Relaxed surfaces of FeRh3Mn2Sb2 (P-4m2)

Miller indices refer to the conventional cell with roughly a = 4.4 Å, c = 6.2 Å. A slab's termination, or an adsorbate's site, needn't be the most stable one. Unless it was free, the lattice is the bulk crystal's, which may come from another functional.

A (112) slab with O added as an adsorbate (4 Fe, 8 Mn, 1 O, 12 Rh and 8 Sb atoms, net moment 42.6 μB), relaxed in RPBE with the first 16 atoms held:
33
Lattice="6.221 0 0 0 8.9404 0 0 0 21.1154" pbc="T T F"
Sb 4.616 0.139 5.775
Sb 4.686 4.653 5.823
Mn 1.594 0.148 5.89
Mn 1.527 4.635 5.929
Fe 3.163 6.873 6.085
Rh 6.204 6.88 6.071
Rh 3.167 2.397 6.171
Rh 6.155 2.388 6.175
Rh 3.14 4.684 8.148
Rh 3.133 0.131 8.194
Rh 6.205 0.186 8.172
Fe 6.19 4.635 8.158
Sb 1.532 6.845 8.17
Mn 4.689 6.852 8.185
Sb 1.566 2.449 8.257
Mn 4.648 2.437 8.303
Mn 1.538 4.607 10.309
Mn 1.579 0.183 10.441
Sb 4.646 0.201 10.402
Sb 4.695 4.589 10.354
Rh 3.097 6.869 10.428
Rh 0.033 2.335 10.499
Fe 3.096 2.405 10.451
Rh 0.029 6.932 10.457
Rh 3.068 4.674 12.421
Rh 3.092 0.089 12.53
Rh 0.06 4.621 12.453
Fe 6.217 0.161 12.671
Sb 1.632 2.408 12.744
Mn 4.692 6.813 12.715
Mn 4.577 2.459 12.787
Sb 1.521 6.863 12.876
O 4.918 0.841 13.778

A (112) slab (4 Fe, 8 Mn, 12 Rh and 8 Sb atoms, net moment 42 μB), relaxed in RPBE with the first 16 atoms held:
32
Lattice="6.221 0 0 0 8.9404 0 0 0 21.1154" pbc="T T F"
Sb 4.616 0.139 5.775
Sb 4.686 4.653 5.823
Mn 1.594 0.148 5.89
Mn 1.527 4.635 5.929
Fe 3.163 6.873 6.085
Rh 6.204 6.88 6.071
Rh 3.167 2.397 6.171
Rh 6.155 2.388 6.175
Rh 3.14 4.684 8.148
Rh 3.133 0.131 8.194
Rh 6.205 0.186 8.172
Fe 6.19 4.635 8.158
Sb 1.532 6.845 8.17
Mn 4.689 6.852 8.185
Sb 1.566 2.449 8.257
Mn 4.648 2.437 8.303
Mn 1.538 4.621 10.311
Mn 1.578 0.207 10.43
Sb 4.644 0.213 10.444
Sb 4.676 4.61 10.358
Rh 0.024 6.926 10.421
Rh 3.094 6.873 10.443
Rh 0.03 2.375 10.469
Fe 3.081 2.424 10.458
Rh 0.056 4.661 12.442
Rh 3.043 4.67 12.438
Fe 0.052 0.183 12.529
Rh 3.094 0.178 12.542
Mn 4.637 2.425 12.688
Mn 4.707 6.91 12.723
Sb 1.575 2.403 12.795
Sb 1.504 6.918 12.844
